Relaxed structures from a DFT study of WCl5 adsorbed on hydroxylated anatase TiO2(001), with 4.7 terminal OH per nm²

They can include metastable forms and reference structures, such as a clean host or a free molecule. Learned potentials proposed many of the starting structures, and made any amorphous part.

A slab (Cl5H12O78Ti36W, net moment 1 μB), relaxed in r2SCAN+rVV10 with the first 63 atoms held:
132
Lattice="11.3252 0 0 0 11.3252 0 0 0 33" pbc="T T F"
H 8.209 0.358 5
H 1.219 0.565 5.51
H 5.074 3.08 5.616
O 7.602 0.597 5.709
H 11.316 2.146 5.725
O 0.296 0.587 5.818
O 3.492 0.589 5.821
H 3.692 1.567 5.768
H 7.426 2.144 5.76
O 11.254 3.138 5.788
O 4.137 3.077 5.883
O 7.269 3.125 5.881
O 0.017 5.879 6.621
O 3.733 5.895 6.627
O 7.56 5.909 6.598
O 11.28 9.149 6.622
O 3.805 9.166 6.598
O 7.571 9.197 6.658
Ti 11.31 4.165 7.205
Ti 3.755 10.856 7.22
Ti 7.536 10.867 7.233
Ti 3.772 4.221 7.28
Ti 7.527 4.213 7.252
Ti 11.322 10.812 7.269
Ti -0.001 7.499 7.414
Ti 3.772 7.538 7.405
Ti 7.549 7.511 7.417
O 9.453 11.131 7.65
O 5.666 11.151 7.643
O 1.909 3.917 7.657
O 9.411 4.004 7.693
O 5.644 4.198 7.778
O 5.663 7.532 7.775
O 9.434 7.519 7.785
O 1.884 7.566 7.78
O 1.871 10.9 7.752
O 3.765 3.738 9.233
O 7.541 3.722 9.218
O 11.323 3.737 9.187
O 7.551 11.246 9.197
O 11.315 11.25 9.237
O 3.781 11.277 9.204
O 3.774 7.502 9.328
O 7.546 7.479 9.333
O 11.324 7.494 9.337
Ti 1.874 3.714 9.639
Ti 9.431 3.734 9.633
Ti 5.655 11.305 9.639
Ti 9.438 11.298 9.65
Ti 5.659 3.75 9.663
Ti 1.887 7.501 9.727
Ti 5.658 7.518 9.728
Ti 9.437 7.51 9.728
Ti 1.89 11.271 9.658
O 1.877 1.839 10.058
O 5.665 1.846 10.059
O 9.434 1.844 10.06
O 1.883 5.615 10.093
O 5.657 5.631 10.125
O 9.435 5.617 10.103
O 1.894 9.389 10.119
O 5.66 9.404 10.093
O 9.427 9.398 10.096
O 1.905 11.297 11.649
O 5.671 11.288 11.616
O 9.418 11.293 11.641
O 1.911 3.718 11.659
O 5.654 3.727 11.692
O 9.389 3.724 11.665
O 1.868 7.504 11.693
O 5.652 7.518 11.703
O 9.463 7.508 11.682
Ti 1.878 9.412 12.046
Ti 5.681 9.416 12.044
Ti 9.468 9.411 12.036
Ti 5.659 1.837 12.085
Ti 1.919 1.853 12.086
Ti 9.392 1.867 12.076
Ti 1.879 5.609 12.096
Ti 5.646 5.595 12.134
Ti 9.413 5.611 12.102
O 3.782 9.437 12.432
O 7.574 9.391 12.45
O 0.007 9.471 12.418
O 3.778 1.816 12.52
O 7.539 1.794 12.491
O 11.31 1.822 12.495
O 11.319 5.507 12.464
O 3.744 5.624 12.555
O 7.541 5.621 12.555
O 5.675 1.577 14.021
O 9.483 9.32 14.007
O 1.883 9.427 13.989
O 5.676 9.487 13.988
O 1.89 1.765 14.055
O 9.391 1.818 14.067
O 5.628 5.749 14.09
O 1.814 5.86 14.091
O 9.486 5.865 14.052
Ti 3.788 9.463 14.334
Ti 11.322 1.801 14.409
Ti 11.313 5.385 14.44
Ti 7.586 9.373 14.361
Ti 0.013 9.651 14.378
Ti 7.55 1.414 14.494
Ti 3.784 1.473 14.524
Ti 7.549 6.011 14.537
Ti 3.762 6.069 14.523
O 0.004 3.686 14.686
O 11.291 11.312 14.895
O 3.803 7.755 15.016
O 7.466 7.723 15.075
O 3.738 11.098 15.124
O 7.616 11.071 15.075
O 0.177 8.427 15.791
O 3.906 2.533 15.927
O 7.339 2.44 16.015
O 7.617 4.992 15.954
H 3.795 3.51 16.092
H 7.575 4.002 16.058
O 3.655 5.106 16.082
O 11.227 1.907 16.537
H 6.497 2.337 16.482
H 3.261 5.574 16.837
Cl 11.05 5.795 16.802
H 11.219 1.116 17.1
H 11.145 2.708 17.065
Cl 9.135 8.859 17.512
W 0.079 8.254 17.601
Cl 2.357 7.686 17.814
Cl 0.614 10.406 18.221
Cl 10.993 7.292 19.638

A slab (Cl5H12O78Ti36W, net moment 1 μB), relaxed in r2SCAN+rVV10 with the first 63 atoms held:
132
Lattice="11.3252 0 0 0 11.3252 0 0 0 33" pbc="T T F"
H 8.209 0.358 5
H 1.219 0.565 5.51
H 5.074 3.08 5.616
O 7.602 0.597 5.709
H 11.316 2.146 5.725
O 0.296 0.587 5.818
O 3.492 0.589 5.821
H 3.692 1.567 5.768
H 7.426 2.144 5.76
O 11.254 3.138 5.788
O 4.137 3.077 5.883
O 7.269 3.125 5.881
O 0.017 5.879 6.621
O 3.733 5.895 6.627
O 7.56 5.909 6.598
O 11.28 9.149 6.622
O 3.805 9.166 6.598
O 7.571 9.197 6.658
Ti 11.31 4.165 7.205
Ti 3.755 10.856 7.22
Ti 7.536 10.867 7.233
Ti 3.772 4.221 7.28
Ti 7.527 4.213 7.252
Ti 11.322 10.812 7.269
Ti -0.001 7.499 7.414
Ti 3.772 7.538 7.405
Ti 7.549 7.511 7.417
O 9.453 11.131 7.65
O 5.666 11.151 7.643
O 1.909 3.917 7.657
O 9.411 4.004 7.693
O 5.644 4.198 7.778
O 5.663 7.532 7.775
O 9.434 7.519 7.785
O 1.884 7.566 7.78
O 1.871 10.9 7.752
O 3.765 3.738 9.233
O 7.541 3.722 9.218
O 11.323 3.737 9.187
O 7.551 11.246 9.197
O 11.315 11.25 9.237
O 3.781 11.277 9.204
O 3.774 7.502 9.328
O 7.546 7.479 9.333
O 11.324 7.494 9.337
Ti 1.874 3.714 9.639
Ti 9.431 3.734 9.633
Ti 5.655 11.305 9.639
Ti 9.438 11.298 9.65
Ti 5.659 3.75 9.663
Ti 1.887 7.501 9.727
Ti 5.658 7.518 9.728
Ti 9.437 7.51 9.728
Ti 1.89 11.271 9.658
O 1.877 1.839 10.058
O 5.665 1.846 10.059
O 9.434 1.844 10.06
O 1.883 5.615 10.093
O 5.657 5.631 10.125
O 9.435 5.617 10.103
O 1.894 9.389 10.119
O 5.66 9.404 10.093
O 9.427 9.398 10.096
O 1.879 11.275 11.64
O 5.669 11.303 11.639
O 9.431 11.297 11.644
O 1.874 3.719 11.672
O 5.627 3.732 11.676
O 9.479 3.729 11.66
O 1.894 7.5 11.692
O 5.685 7.52 11.683
O 9.394 7.504 11.692
Ti 5.696 9.422 12.041
Ti 1.887 1.833 12.078
Ti 5.622 1.862 12.082
Ti 9.481 1.87 12.072
Ti 1.884 5.59 12.103
Ti 5.647 5.622 12.102
Ti 9.441 5.612 12.11
Ti 1.879 9.401 12.056
Ti 9.389 9.418 12.058
O 3.78 9.427 12.443
O 11.304 9.368 12.447
O 0.003 1.783 12.489
O 3.765 1.807 12.499
O 7.562 1.877 12.483
O 7.542 5.54 12.52
O 3.78 5.634 12.52
O 11.316 5.633 12.54
O 7.542 9.451 12.478
O 1.878 1.598 14.014
O 5.645 1.798 14.043
O 1.91 5.793 14.049
O 5.683 9.303 13.971
O 1.884 9.411 14.005
O 9.4 9.372 14.005
O 9.485 1.853 14.085
O 9.398 5.765 14.09
O 5.678 5.863 14.069
Ti 11.29 9.349 14.35
Ti 3.778 9.407 14.344
Ti 7.557 1.855 14.38
Ti 0.003 1.409 14.491
Ti 3.766 1.442 14.509
Ti 7.539 5.467 14.474
Ti 11.324 5.988 14.52
Ti 3.761 6.066 14.491
Ti 7.514 9.587 14.473
O 7.547 3.742 14.718
O 7.599 11.31 14.705
O 11.3 11.063 15.043
O 0.01 7.704 15.099
O 3.762 7.73 15.095
O 3.833 11.067 15.085
O 7.869 7.684 15.381
O 0.057 4.893 15.871
O 3.63 2.43 15.972
H 3.655 3.429 16.033
H 0.096 3.9 16.009
O 3.797 4.993 15.986
O 0.257 2.374 16.051
O 7.361 1.802 16.512
H 1.115 2.245 16.483
H 4.496 5.242 16.614
Cl 6.267 9.555 16.792
H 7.087 0.972 16.927
Cl 6.758 5.622 16.941
H 7.04 2.553 17.024
W 8.032 7.818 17.192
Cl 9.43 9.652 17.242
Cl 9.765 6.483 17.774
Cl 7.182 7.863 19.322
